Relaxed structures from a DFT study of an O vacancy in a stack of amorphous Al2O3 between TaN(001) electrodes

They can include metastable forms and reference structures, such as a clean host or a free molecule. Learned potentials proposed many of the starting structures, and made any amorphous part.

A periodic cell (Al74N65O111Ta65), relaxed in HSE06:
315
Lattice="11.2093 0 0 0 11.2093 0 0.1236 -0.2526 26.5632" pbc="T T T"
N 7.118 0.199 0.127
Ta 6.532 2.253 0.066
Ta 10.86 3.037 0.096
N 1.827 3.628 0.082
Ta 4.095 4.043 0.134
N 6.242 4.507 0.058
Ta 8.367 5.051 0.097
Ta 5.753 6.678 0.131
N 9.619 9.671 0.059
Ta 4.988 11.062 0.136
Ta 9.28 0.629 0.205
Ta 1.968 1.452 0.159
Ta 1.493 5.776 0.168
Ta 10.025 7.47 0.196
Ta 3.228 8.208 0.18
Ta 0.522 10.24 0.213
Ta 8.763 2.946 1.994
Ta 10.345 5.475 2.026
N 7.611 9.302 2.006
Ta 4.588 2.047 2.076
Ta 3.393 6.267 2.129
N 2.596 1.505 2.183
Ta 5.991 4.392 2.221
Ta 7.801 7.115 2.165
Ta 5.427 8.804 2.201
N 0.583 9.716 2.246
Ta 9.691 9.927 2.191
Ta 2.454 10.654 2.221
N 4.745 10.954 2.192
N 6.753 2.364 2.294
N 10.819 3.338 2.323
Ta 1.721 3.444 2.252
N 1.32 5.535 2.309
N 5.601 6.581 2.262
Ta 1.052 7.74 2.298
N 9.99 7.656 2.336
N 3.183 8.531 2.261
Ta 6.949 0.176 2.36
N 9.046 0.82 2.365
Ta 11.179 1.183 2.37
N 3.813 4.119 2.399
N 8.163 4.988 2.352
N 10.518 5.42 4.246
Ta 7.312 9.377 4.164
Ta 2.058 1.453 4.297
N 4.298 1.862 4.308
N 8.668 2.795 4.316
Ta 5.727 6.825 4.345
Ta 0.426 10.323 4.301
Ta 1.437 5.949 4.434
N 3.612 6.204 4.388
N 7.811 7.155 4.43
Ta 2.956 8.345 4.365
N 2.665 10.546 4.442
Ta 4.93 11.065 4.376
Ta 9.159 0.639 4.53
Ta 6.491 2.396 4.502
N 1.779 3.67 4.512
Ta 4.037 3.969 4.545
N 6.138 4.606 4.452
Ta 9.942 7.442 4.484
N 0.787 8.118 4.475
N 5.16 8.907 4.458
N 9.514 9.654 4.455
N 7.037 0.289 4.635
Ta 10.784 3.351 4.569
Ta 8.373 4.967 4.559
N 11.176 1.212 4.69
N 7.395 9.271 6.19
N 2.322 1.469 6.535
Ta 10.271 5.375 6.487
N 5.592 6.659 6.515
N 3.278 8.507 6.462
N 0.392 10.065 6.541
Ta 4.429 2.084 6.56
Ta 8.614 2.94 6.551
N 3.792 4.235 6.639
N 1.201 5.721 6.552
Ta 3.306 6.366 6.582
Ta 1.054 7.969 6.62
N 4.8 11.054 6.62
N 6.603 2.208 6.653
N 10.764 3.159 6.654
Ta 6.013 4.427 6.738
N 8.081 5.041 6.712
Ta 7.811 7.237 6.684
N 10.043 7.575 6.671
Ta 5.396 8.898 6.75
N 9.154 0.724 6.763
Ta 1.696 3.588 6.782
Ta 9.398 9.7 6.772
Ta 2.567 10.513 6.802
Ta 7.025 0.053 6.905
Ta 0.194 1.011 6.915
Ta 1.438 5.796 8.637
Ta 5.719 6.864 8.595
Ta 6.404 2.587 8.75
Ta 10.926 3.344 8.722
N 3.542 6.363 8.746
Ta 3.072 8.525 8.651
Ta 2.087 1.732 8.848
N 4.325 2.002 8.826
N 8.611 2.985 8.823
Ta 3.978 4.206 8.758
Ta 8.079 5.265 8.78
N 10.386 5.472 8.846
Ta 9.692 7.679 8.792
Ta 0.537 10.29 8.765
Ta 4.971 11 8.839
Ta 8.983 0.566 8.898
N 0.907 8.007 8.905
N 1.832 3.794 8.999
N 6.043 4.734 8.965
N 5.17 8.894 9.014
Ta 7.347 9.374 9.024
N 6.939 0.384 9.11
N 11.137 1.191 9.133
N 9.595 9.793 9.058
N 2.681 10.72 9.081
N 7.581 7.176 9.623
O 6.607 2.759 10.842
Al 8.55 3 10.826
O 10.651 3.434 10.82
O 1.187 5.923 10.823
O 9.202 1.264 10.889
O 3.88 4.45 10.923
O 8.569 4.905 10.888
Al 10.504 5.394 10.9
O 10.25 7.372 10.856
Al 0.896 7.926 10.851
O 2.938 8.515 10.91
O 1.682 1.73 10.993
O 0.852 9.901 11.012
Al 2.769 10.427 10.981
O 4.606 10.904 10.955
Al 11.041 1.592 11.073
O 7.504 9.335 11.166
Al 7.232 7.607 11.292
Al 5.237 3.564 11.685
Al 2.479 5.117 11.835
O 5.653 7.662 12.105
Al 5.301 0.576 12.297
Al 3.933 7.821 12.257
O 4.359 2.132 12.368
O 2.642 0.024 12.594
O 7.116 0.356 12.628
Al 2.506 1.933 12.562
O 11.091 0.651 12.711
O 8.581 3.149 12.653
O 10.248 5.663 12.696
O 0.634 8.001 12.686
Al 0.206 10.035 12.734
Al 8.077 10.033 12.656
Al 8.588 5.011 12.766
O 2.877 6.531 12.832
O 8 6.919 12.752
Al 10.025 7.505 12.83
O 9.732 9.416 12.772
O 1.988 3.808 12.911
O 5.927 4.569 12.914
Al 8.018 1.69 13.372
O 3.365 8.851 13.588
Al 6.524 7.598 13.707
Al 1.929 7.835 13.898
O 4.889 0.053 13.999
O 7.496 9.062 14.127
Al 3.24 10.519 14.081
O 1.729 1.773 14.285
Al 11.02 1.277 14.368
O 6.684 2.279 14.417
Al 6.564 4.036 14.39
O 1.058 9.727 14.4
O 9.096 0.796 14.471
O 8.117 4.885 14.479
Al 1.275 3.774 14.576
O 5.218 7.294 14.687
O 10.812 2.978 14.806
O 9.958 7.581 14.755
Al 5.633 1.101 15.208
O 1.583 7.152 15.48
Al 8.502 8.333 15.458
O 2.826 11.053 15.72
Al 11.067 6.542 15.757
Al 2.659 1.687 15.91
O 2.484 3.525 15.861
Al 8.575 0.199 16.038
O 11.238 0.478 15.981
O 4.448 2.107 16.005
O 6.092 4.691 16.005
O 7.437 7.008 16.048
Al 10.21 4.029 16.094
Al 1.22 10.371 16.067
Al 7.91 5.258 16.229
O 3.887 5.618 16.187
Al 5.445 6.482 16.152
O 6.776 0.273 16.29
Al 4.137 3.894 16.519
O 8.48 3.571 16.622
O 8.816 9.729 16.564
O 9.629 5.691 16.665
Al 2.499 6.341 16.822
O 9.255 1.148 17.368
O 1.801 1.501 17.495
Al 11.148 1.543 17.481
O 11.184 7.256 17.501
O 10.967 3.336 17.574
O 0.986 9.748 17.734
O 5.507 7.058 17.819
Al 8.195 2.448 17.906
O 2.929 7.675 17.909
Al 6.178 0.243 18.02
O 6.505 2.031 18.198
O 1.942 5.313 18.178
O 4.235 3.828 18.266
Al 9.704 6.518 18.315
O 4.894 10.384 18.344
Al 1.277 8.078 18.365
Al 8.716 9.675 18.39
O 8.552 7.939 18.462
Al 0.56 4.408 18.723
O 8.044 5.624 18.66
Al 7.008 7.115 18.704
O 7.492 10.813 19.047
O 11.164 1.077 19.249
Al 2.389 1.577 19.18
Al 4.36 7.539 19.225
Al 5.389 2.907 19.338
Al 0.52 10.55 19.335
O 10.111 9.795 19.377
O 4.151 1.534 19.45
O 8.805 2.918 19.513
O 1.719 3.256 19.547
Al 3.124 4.63 19.488
O 10.653 5.562 19.547
O 2.256 -0.173 19.632
Al 3.946 10.427 19.772
O 6.279 4.316 20.02
Al 7.993 4.457 20.009
O 6.165 7.883 20.014
O 4.086 5.996 20.067
O 1.119 7.751 20.066
O 3.509 8.766 20.303
Al 9.934 1.796 20.411
Al 7.405 0.093 20.899
O 6.367 1.772 20.94
O 4.076 3.585 20.881
O 9.179 0.391 21.103
O 1.649 5.136 21.119
Al 0.203 6.486 21.108
O 0.555 10.094 21.133
Al 9.838 9.663 21.184
O 4.636 -0.151 21.288
O 2.347 1.634 21.347
Al 4.298 1.698 21.294
O 10.834 2.998 21.332
Al 5.13 5.04 21.269
Al 1.436 3.292 21.375
Al 2.015 8.655 21.386
O 7.902 9.494 21.384
O 10.197 7.825 21.5
O 8.434 4.956 21.59
Al 6.765 8.049 21.717
Al 1.625 0.108 21.911
O 5.944 6.414 22.066
Al 9.667 3.964 22.426
O 10.836 5.348 22.645
O 1.507 7.363 22.585
O 2.602 10.026 22.633
O 6.864 0.108 22.737
O 8.517 2.602 22.74
Al 6.636 2.305 22.778
O 5.409 8.736 22.774
O 6.128 4.135 22.888
Al 1.982 5.39 22.934
O 7.974 7.287 22.905
Al 5.226 10.497 22.855
O 0.445 0.804 23.013
O 4.804 1.867 22.983
O 1.76 3.547 23.102
O 3.772 5.635 23.082
Al 7.39 5.591 23.061
Al 9.563 7.885 23.145
O 9.822 9.732 23.129
Al 4.719 7.213 23.487
Al 8.201 10.5 23.564
Al 1.011 2.21 24.014
Al 4.886 4.579 24.184
Al 10.875 10.923 24.184
O 8.747 4.907 24.251
O 10.653 3.057 24.398
O 4.503 10.875 24.447
O 9.181 0.484 24.492
Al 8.785 2.302 24.49
Al 10.618 5.355 24.463
O 10.505 7.265 24.507
Al 1.222 7.678 24.467
O 3.228 8.126 24.524
Al 2.836 9.985 24.494
O 2.453 1.308 24.601
Al 4.188 1.677 24.595
O 6.923 2.096 24.589
O 1.345 5.793 24.586
O 5.784 6.203 24.572
O 7.584 9.309 24.612
O 0.948 9.602 24.589
N 0.155 0.696 25.789
N 10.666 5.043 26.342
N 8.805 2.566 26.37
N 4.408 1.623 26.468
N 3.742 5.873 26.505
N 8.008 6.934 26.496
N 1.162 7.73 26.516
N 5.403 8.608 26.528
Ta 7.496 8.994 26.484
N 2.848 10.257 26.488

A periodic cell (Al74N65O110Ta65), relaxed in HSE06:
314
Lattice="11.2093 0 0 0 11.2093 0 0.1236 -0.2526 26.5632" pbc="T T T"
N 6.205 4.543 0.013
N 9.654 9.721 0.047
N 7.117 0.295 0.143
N 4.422 1.915 0.057
Ta 10.885 3.057 0.051
N 1.815 3.648 0.101
Ta 8.395 5.04 0.058
Ta 1.552 5.818 0.141
Ta 5.884 6.685 0.118
Ta 9.286 0.651 0.198
Ta 2.006 1.476 0.183
Ta 6.568 2.436 0.211
Ta 3.998 4.173 0.174
Ta 10.026 7.524 0.157
Ta 3.189 8.195 0.183
Ta 0.557 10.277 0.221
Ta 5.058 10.885 0.2
Ta 8.702 2.929 1.982
Ta 10.269 5.491 2.009
N 7.644 9.237 1.98
Ta 3.435 6.263 2.121
N 2.619 1.549 2.207
Ta 4.609 2.071 2.214
Ta 6.013 4.385 2.213
N 1.3 5.564 2.249
Ta 7.915 7.084 2.164
Ta 5.419 8.872 2.189
N 0.598 9.74 2.249
Ta 9.702 9.932 2.179
Ta 2.468 10.694 2.248
Ta 1.69 3.448 2.271
N 10.777 3.364 2.265
N 8.134 4.943 2.341
N 5.668 6.631 2.251
N 10.051 7.709 2.288
Ta 1.091 7.768 2.319
N 3.203 8.539 2.273
N 4.731 11.005 2.267
Ta 6.974 0.132 2.36
N 9.045 0.832 2.358
Ta 11.168 1.2 2.363
N 6.756 2.31 2.395
N 3.796 4.125 2.385
N 10.52 5.406 4.238
Ta 7.339 9.384 4.151
Ta 2.04 1.465 4.303
N 8.666 2.818 4.317
Ta 0.419 10.335 4.296
N 4.266 1.842 4.376
Ta 1.435 5.96 4.371
N 3.617 6.233 4.37
Ta 5.729 6.854 4.375
N 7.804 7.172 4.418
Ta 9.936 7.439 4.43
Ta 2.949 8.362 4.388
Ta 4.934 11.046 4.403
Ta 9.126 0.644 4.519
Ta 6.461 2.448 4.519
Ta 10.798 3.336 4.546
N 1.783 3.691 4.497
Ta 4.05 3.975 4.506
N 6.13 4.646 4.461
N 0.781 8.121 4.501
N 5.167 8.92 4.463
N 9.524 9.664 4.46
N 2.659 10.558 4.463
N 7.01 0.316 4.639
Ta 8.36 4.986 4.551
N 11.151 1.198 4.693
N 7.406 9.297 6.184
Ta 10.257 5.372 6.485
N 1.173 5.787 6.527
N 5.583 6.673 6.516
N 3.301 8.521 6.47
N 0.366 10.079 6.549
N 2.3 1.502 6.555
Ta 4.431 2.089 6.57
Ta 8.634 2.965 6.557
N 10.771 3.147 6.631
N 3.775 4.238 6.614
Ta 3.294 6.376 6.583
N 10.039 7.58 6.64
Ta 1.054 8.017 6.641
N 4.787 11.059 6.644
N 6.612 2.24 6.667
Ta 1.674 3.642 6.745
N 8.052 5.054 6.702
Ta 7.814 7.251 6.68
N 9.145 0.733 6.769
Ta 5.989 4.443 6.751
Ta 5.413 8.911 6.752
Ta 9.395 9.704 6.79
Ta 2.545 10.522 6.795
Ta 7.017 0.069 6.909
Ta 0.183 1.008 6.927
Ta 1.417 5.764 8.635
Ta 5.72 6.861 8.591
Ta 3.053 8.488 8.639
Ta 10.897 3.357 8.703
Ta 3.995 4.209 8.749
N 3.527 6.353 8.749
N 4.313 1.995 8.829
Ta 6.388 2.589 8.761
N 8.606 2.996 8.825
Ta 8.071 5.267 8.776
Ta 9.693 7.686 8.783
Ta 0.516 10.281 8.776
Ta 4.973 10.995 8.842
Ta 8.98 0.568 8.907
Ta 2.055 1.737 8.856
N 10.372 5.483 8.852
N 0.886 7.991 8.909
N 1.831 3.776 8.965
N 6.046 4.739 8.978
N 5.153 8.883 9.002
Ta 7.343 9.374 9.031
N 6.938 0.39 9.114
N 11.123 1.194 9.144
N 9.578 9.796 9.085
N 2.668 10.7 9.073
N 7.574 7.175 9.631
O 6.605 2.768 10.843
Al 8.518 3.002 10.837
O 10.639 3.458 10.813
O 1.177 5.886 10.842
O 9.185 1.276 10.904
O 3.857 4.387 10.926
O 8.549 4.903 10.9
Al 10.476 5.387 10.911
O 10.252 7.365 10.885
Al 0.886 7.905 10.872
O 2.908 8.464 10.906
Al 2.785 10.368 10.947
O 1.674 1.786 10.999
O 0.826 9.864 11.007
O 4.617 10.837 10.962
Al 11.032 1.651 11.074
O 7.477 9.324 11.184
Al 7.199 7.596 11.3
Al 5.22 3.517 11.694
Al 2.456 5.025 11.829
O 5.618 7.671 12.131
Al 3.901 7.831 12.268
Al 5.17 0.477 12.392
O 4.345 2.093 12.391
O 2.657 -0.012 12.506
Al 2.501 1.876 12.585
O 7.026 0.318 12.719
O 11.11 0.74 12.696
O 8.539 3.143 12.672
O 10.21 5.648 12.718
O 0.643 7.952 12.746
Al 8.038 10.022 12.673
Al 0.156 10.113 12.674
Al 8.542 5.004 12.781
O 2.916 6.441 12.837
O 7.95 6.892 12.769
Al 10.033 7.501 12.834
O 9.714 9.434 12.767
O 5.875 4.555 12.923
O 1.943 3.752 12.981
Al 7.97 1.678 13.393
O 3.238 8.83 13.593
Al 6.492 7.593 13.719
Al 1.974 7.619 13.879
O 4.692 0.041 14.112
O 7.482 9.041 14.145
Al 2.925 10.533 14.136
O 0.988 10.03 14.29
Al 11.134 1.235 14.403
O 1.931 1.41 14.383
O 6.624 2.275 14.437
Al 6.495 4.027 14.405
O 9.102 0.835 14.486
O 8.067 4.842 14.512
Al 1.201 4.159 14.607
O 5.209 7.324 14.743
O 9.941 7.59 14.747
O 10.966 2.975 14.821
Al 5.567 1.1 15.223
Al 8.486 8.316 15.466
O 1.573 7.299 15.569
O 2.504 3.664 15.757
Al 11.064 6.593 15.757
Al 2.632 1.899 15.945
Al 8.631 0.191 16.047
O 11.143 0.445 16.044
O 5.99 4.699 16.018
O 2.777 10.528 16
O 4.407 2.112 16.074
Al 10.116 3.88 16.096
O 7.457 6.973 16.076
Al 0.941 10.16 16.075
Al 5.439 6.54 16.225
O 6.79 0.26 16.256
Al 7.89 5.225 16.263
O 3.832 5.793 16.392
O 8.409 3.498 16.641
Al 4.119 4.037 16.57
O 9.69 5.576 16.599
O 8.824 9.702 16.576
Al 2.507 6.692 17.028
O 1.797 1.537 17.44
O 9.224 1.091 17.466
O 10.967 3.309 17.532
O 10.982 7.391 17.46
Al 11.15 1.469 17.571
Al 3.123 9.871 17.608
O 5.577 7.104 17.89
O 3.191 8.104 17.869
Al 6.238 0.175 17.959
Al 8.162 2.393 17.964
O 4.813 10.37 18.149
O 6.472 1.941 18.244
O 1.925 5.462 18.184
O 4.194 3.795 18.308
Al 9.663 6.455 18.273
Al 0.465 8.741 18.436
Al 8.789 9.624 18.41
O 8.552 7.895 18.525
Al 0.581 4.422 18.64
O 8.043 5.553 18.602
Al 7.039 7.07 18.804
O 7.452 10.645 19.03
O 2.469 10.748 19.064
Al 2.096 1.366 19.228
O 0.118 1.235 19.322
Al 4.482 7.622 19.347
O 10.315 9.648 19.253
Al 5.379 2.881 19.379
O 1.703 3.298 19.508
Al 3.074 4.685 19.5
O 10.633 5.528 19.48
O 4.048 1.389 19.57
O 8.761 2.871 19.553
O 1.073 7.762 19.838
Al 4.116 10.589 19.838
O 6.221 4.413 19.961
Al 7.952 4.415 20.024
O 4.058 6.068 20.067
O 6.218 7.904 20.092
Al 9.984 1.734 20.4
O 3.605 8.862 20.384
Al 7.263 -0.191 20.913
O 6.081 2.055 20.932
O 3.958 3.694 20.898
O 9.209 0.252 20.963
O 1.619 5.19 21.039
Al 0.189 6.468 20.99
O 5.396 10.735 21.005
Al 1.985 8.568 21.115
Al 10.242 9.734 21.117
O 2.25 1.517 21.197
Al 4.148 1.962 21.306
Al 1.317 3.33 21.299
Al 5.108 5.091 21.286
O 0.872 9.995 21.347
O 10.752 2.978 21.409
O 10.269 7.857 21.43
O 8.395 4.917 21.598
O 7.869 9.479 21.639
Al 6.748 8.065 21.844
Al 1.725 0.091 22.123
O 5.97 6.422 22.086
Al 9.61 3.97 22.527
O 1.606 7.407 22.483
O 10.86 5.36 22.599
O 6.933 0.286 22.726
Al 6.538 2.246 22.7
O 8.423 2.593 22.829
O 3.138 10.46 22.765
Al 5.107 10.602 22.83
O 4.684 1.577 22.923
O 6.042 4.101 22.871
Al 2.009 5.442 22.85
O 8.036 7.259 22.917
O 5.41 8.775 22.885
O 1.905 3.556 22.951
O 0.537 0.888 23.106
Al 7.388 5.595 23.078
O 3.792 5.693 23.062
Al 9.626 7.902 23.081
O 9.956 9.758 23.068
Al 8.231 10.419 23.366
Al 4.703 7.269 23.553
Al 1.203 2.322 24.03
Al 4.864 4.609 24.186
O 8.805 4.898 24.205
Al 10.9 10.965 24.194
Al 10.731 5.314 24.448
Al 1.275 7.742 24.388
O 9.156 0.433 24.453
Al 8.442 2.081 24.502
O 10.967 3.28 24.473
O 1.412 5.832 24.533
O 10.582 7.3 24.454
O 3.241 8.175 24.534
O 1.08 9.676 24.517
O 6.601 2.05 24.62
O 5.826 6.197 24.557
O 7.673 9.333 24.584
Al 2.975 10.083 24.587
O 4.717 10.894 24.648
O 2.611 1.392 24.693
Al 4.451 1.631 24.704
N 0.171 0.703 25.801
N 8.818 2.58 26.251
N 10.695 5.131 26.361
Ta 7.496 9.113 26.447
N 3.829 5.955 26.469
N 8.07 6.959 26.495
N 1.155 7.765 26.525
N 5.405 8.51 26.507
N 2.891 10.275 26.544

A periodic cell (Al74N65O110Ta65), relaxed in HSE06:
314
Lattice="11.2093 0 0 0 11.2093 0 0.1236 -0.2526 26.5632" pbc="T T T"
N 7.118 0.2 0.126
Ta 6.534 2.256 0.069
Ta 10.859 3.04 0.102
N 1.825 3.628 0.078
Ta 4.093 4.044 0.134
N 6.24 4.506 0.058
Ta 8.364 5.055 0.101
Ta 5.755 6.678 0.129
N 9.618 9.677 0.06
Ta 4.99 11.057 0.138
Ta 9.277 0.635 0.211
Ta 1.968 1.452 0.161
Ta 1.496 5.777 0.165
Ta 10.026 7.474 0.196
Ta 3.224 8.204 0.181
Ta 0.522 10.24 0.218
Ta 8.759 2.943 1.999
Ta 10.338 5.477 2.027
N 7.612 9.296 2.009
Ta 4.589 2.047 2.076
Ta 3.395 6.266 2.127
N 2.597 1.507 2.184
Ta 5.99 4.391 2.222
Ta 7.809 7.11 2.166
Ta 5.427 8.807 2.202
Ta 9.692 9.929 2.192
Ta 2.455 10.656 2.222
N 4.743 10.956 2.195
N 6.75 2.361 2.299
N 10.816 3.339 2.324
Ta 1.718 3.443 2.251
N 1.317 5.536 2.303
N 5.604 6.585 2.26
Ta 1.056 7.741 2.302
N 9.994 7.661 2.333
N 3.184 8.531 2.262
N 0.583 9.716 2.25
Ta 6.948 0.172 2.36
N 9.045 0.82 2.372
Ta 11.178 1.183 2.374
N 3.811 4.119 2.398
N 8.159 4.981 2.354
N 10.52 5.419 4.248
Ta 7.312 9.377 4.164
Ta 2.058 1.453 4.298
N 4.296 1.861 4.308
N 8.666 2.797 4.323
Ta 5.725 6.824 4.346
Ta 0.425 10.323 4.304
Ta 1.439 5.949 4.428
N 3.613 6.204 4.386
N 7.807 7.157 4.431
Ta 2.957 8.345 4.366
N 2.665 10.546 4.444
Ta 4.928 11.064 4.379
Ta 9.159 0.638 4.535
Ta 6.487 2.397 4.507
N 1.779 3.67 4.509
Ta 4.039 3.968 4.543
N 6.138 4.607 4.453
Ta 9.938 7.44 4.477
N 0.786 8.116 4.479
N 5.161 8.907 4.458
N 9.514 9.654 4.454
N 7.035 0.289 4.635
Ta 10.786 3.35 4.568
Ta 8.373 4.973 4.558
N 11.176 1.21 4.692
N 7.395 9.269 6.19
N 2.32 1.472 6.538
Ta 10.269 5.37 6.488
N 1.197 5.727 6.55
N 5.592 6.658 6.515
N 3.281 8.506 6.462
N 0.39 10.066 6.543
Ta 4.429 2.082 6.559
Ta 8.617 2.941 6.558
N 3.791 4.233 6.638
Ta 3.306 6.364 6.582
Ta 1.057 7.973 6.622
N 4.799 11.052 6.621
N 6.605 2.207 6.656
N 10.765 3.155 6.654
Ta 6.012 4.425 6.737
N 8.076 5.04 6.709
Ta 7.812 7.235 6.684
N 10.044 7.573 6.666
N 9.153 0.722 6.767
Ta 1.693 3.594 6.779
Ta 5.398 8.896 6.75
Ta 9.397 9.699 6.772
Ta 2.566 10.512 6.801
Ta 7.024 0.051 6.906
Ta 0.195 1.01 6.919
Ta 1.437 5.788 8.638
Ta 5.719 6.862 8.595
Ta 3.07 8.519 8.649
Ta 10.924 3.34 8.723
N 3.54 6.359 8.746
N 4.325 1.999 8.825
Ta 6.404 2.585 8.752
N 8.612 2.984 8.825
Ta 3.984 4.203 8.758
Ta 8.08 5.262 8.78
N 10.385 5.469 8.846
Ta 9.693 7.676 8.79
Ta 0.537 10.286 8.767
Ta 4.972 10.999 8.842
Ta 8.983 0.565 8.901
Ta 2.082 1.728 8.852
N 0.905 8.001 8.904
N 1.834 3.788 8.996
N 6.045 4.733 8.964
N 5.17 8.892 9.012
Ta 7.349 9.373 9.025
N 6.939 0.383 9.111
N 11.135 1.186 9.136
N 9.594 9.791 9.058
N 2.682 10.716 9.079
N 7.584 7.175 9.619
O 6.611 2.763 10.841
Al 8.546 3 10.832
O 10.649 3.432 10.821
O 1.185 5.916 10.823
O 9.198 1.264 10.893
O 3.884 4.441 10.924
O 8.569 4.903 10.892
Al 10.501 5.39 10.904
O 10.251 7.369 10.858
Al 0.895 7.92 10.851
O 2.937 8.506 10.904
O 1.679 1.73 10.992
O 0.852 9.891 11.01
Al 2.773 10.417 10.977
O 4.608 10.893 10.954
Al 11.039 1.591 11.078
O 7.51 9.335 11.168
Al 7.239 7.606 11.288
Al 5.239 3.554 11.692
Al 2.478 5.103 11.832
O 5.656 7.659 12.095
Al 3.936 7.815 12.247
Al 5.28 0.555 12.316
O 4.358 2.123 12.369
O 2.645 0.017 12.582
O 7.103 0.35 12.642
Al 2.505 1.922 12.562
O 11.092 0.648 12.709
O 8.577 3.148 12.661
O 10.246 5.661 12.7
O 8.001 6.918 12.75
O 0.637 7.993 12.69
Al 0.212 10.034 12.73
Al 8.079 10.034 12.661
Al 8.584 5.01 12.774
O 2.885 6.519 12.824
Al 10.026 7.503 12.832
O 9.736 9.415 12.774
O 1.983 3.796 12.911
O 5.929 4.559 12.921
Al 8.013 1.687 13.379
O 3.372 8.839 13.582
Al 6.523 7.597 13.695
Al 1.945 7.809 13.887
O 4.858 0.044 14.013
O 7.495 9.056 14.128
Al 3.184 10.504 14.094
O 1.734 1.747 14.284
Al 11.036 1.252 14.377
O 6.682 2.277 14.426
Al 6.564 4.036 14.402
O 1.099 9.757 14.38
O 9.098 0.786 14.467
O 8.112 4.898 14.49
Al 1.271 3.771 14.577
O 5.232 7.273 14.684
O 10.823 2.953 14.827
O 9.952 7.584 14.753
Al 5.624 1.093 15.208
O 1.58 7.146 15.474
Al 8.497 8.331 15.463
O 2.488 3.519 15.845
Al 11.065 6.557 15.759
O 2.821 11.039 15.752
Al 2.661 1.674 15.907
Al 8.582 0.197 16.036
O 11.234 0.438 15.995
O 4.447 2.103 16.014
O 6.086 4.693 16.015
Al 10.219 4.031 16.096
O 7.444 7.014 16.087
Al 1.221 10.312 16.113
Al 7.915 5.265 16.25
O 3.872 5.628 16.203
Al 5.437 6.476 16.158
O 6.782 0.271 16.285
Al 4.126 3.898 16.517
O 8.485 3.578 16.622
O 8.817 9.727 16.567
O 9.647 5.698 16.675
Al 2.492 6.37 16.844
O 9.256 1.152 17.365
O 1.791 1.521 17.482
Al 11.147 1.537 17.476
O 11.174 7.323 17.492
O 10.962 3.335 17.582
O 5.492 7.065 17.819
Al 8.198 2.452 17.902
O 2.915 7.715 17.913
Al 6.192 0.245 18.013
O 6.508 2.034 18.193
O 1.939 5.317 18.175
O 4.228 3.828 18.264
Al 9.711 6.541 18.316
Al 1.262 8.2 18.336
O 4.924 10.373 18.342
Al 8.724 9.681 18.39
O 8.553 7.949 18.486
O 8.038 5.627 18.643
Al 0.558 4.413 18.722
Al 7.003 7.124 18.689
O 7.51 10.825 19.042
Al 2.386 1.575 19.163
Al 4.356 7.545 19.23
O 11.174 1.083 19.252
Al 5.384 2.907 19.326
O 4.15 1.532 19.443
O 10.139 9.797 19.359
Al 0.536 10.559 19.357
O 8.803 2.922 19.511
O 1.721 3.257 19.543
Al 3.117 4.633 19.484
O 10.655 5.579 19.54
O 2.273 11.01 19.512
Al 3.957 10.427 19.754
O 6.272 4.314 20.015
Al 7.986 4.464 19.997
O 1.127 7.769 20.047
O 6.162 7.88 20.009
O 4.081 5.997 20.065
O 3.522 8.774 20.314
Al 9.935 1.8 20.405
Al 7.412 0.09 20.896
O 6.371 1.767 20.94
O 4.068 3.58 20.883
O 9.189 0.387 21.094
O 1.646 5.138 21.113
Al 0.214 6.504 21.093
O 0.58 10.122 21.143
Al 9.834 9.674 21.183
O 4.63 -0.152 21.28
O 2.333 1.601 21.32
Al 4.299 1.692 21.286
O 10.833 3.003 21.327
Al 5.125 5.038 21.266
Al 1.436 3.287 21.366
Al 2.021 8.662 21.376
O 7.908 9.49 21.356
O 10.209 7.845 21.5
O 8.428 4.961 21.579
Al 6.766 8.05 21.706
Al 1.618 0.115 21.979
O 5.941 6.414 22.062
Al 9.664 3.974 22.41
O 10.834 5.353 22.64
O 1.51 7.368 22.575
O 2.614 10.03 22.65
O 6.867 0.097 22.733
O 8.521 2.606 22.738
Al 6.636 2.307 22.773
O 5.411 8.736 22.77
Al 5.22 10.496 22.85
O 6.126 4.134 22.883
Al 1.979 5.39 22.926
O 7.976 7.289 22.893
O 0.427 0.822 23.039
O 4.802 1.859 22.978
O 1.765 3.541 23.09
O 3.771 5.634 23.08
Al 7.386 5.594 23.056
Al 9.562 7.893 23.142
O 9.813 9.744 23.13
Al 4.723 7.21 23.48
Al 8.197 10.509 23.587
Al 1.012 2.226 24.031
Al 4.885 4.579 24.181
O 8.743 4.906 24.246
Al 10.866 10.926 24.202
O 10.657 3.071 24.41
O 9.177 0.495 24.503
Al 8.784 2.318 24.491
Al 10.616 5.354 24.459
O 10.504 7.268 24.503
Al 1.221 7.679 24.461
O 3.226 8.123 24.525
Al 2.842 9.979 24.506
O 4.509 10.873 24.451
O 2.454 1.309 24.598
Al 4.192 1.674 24.595
O 6.923 2.099 24.586
O 1.343 5.792 24.58
O 5.786 6.202 24.568
O 7.585 9.302 24.614
O 0.946 9.605 24.59
N 0.153 0.698 25.799
N 10.663 5.05 26.343
N 8.804 2.573 26.373
N 4.411 1.621 26.468
N 3.745 5.874 26.501
N 8.009 6.936 26.495
N 1.159 7.729 26.516
N 5.401 8.606 26.529
Ta 7.496 8.995 26.49
N 2.849 10.257 26.491
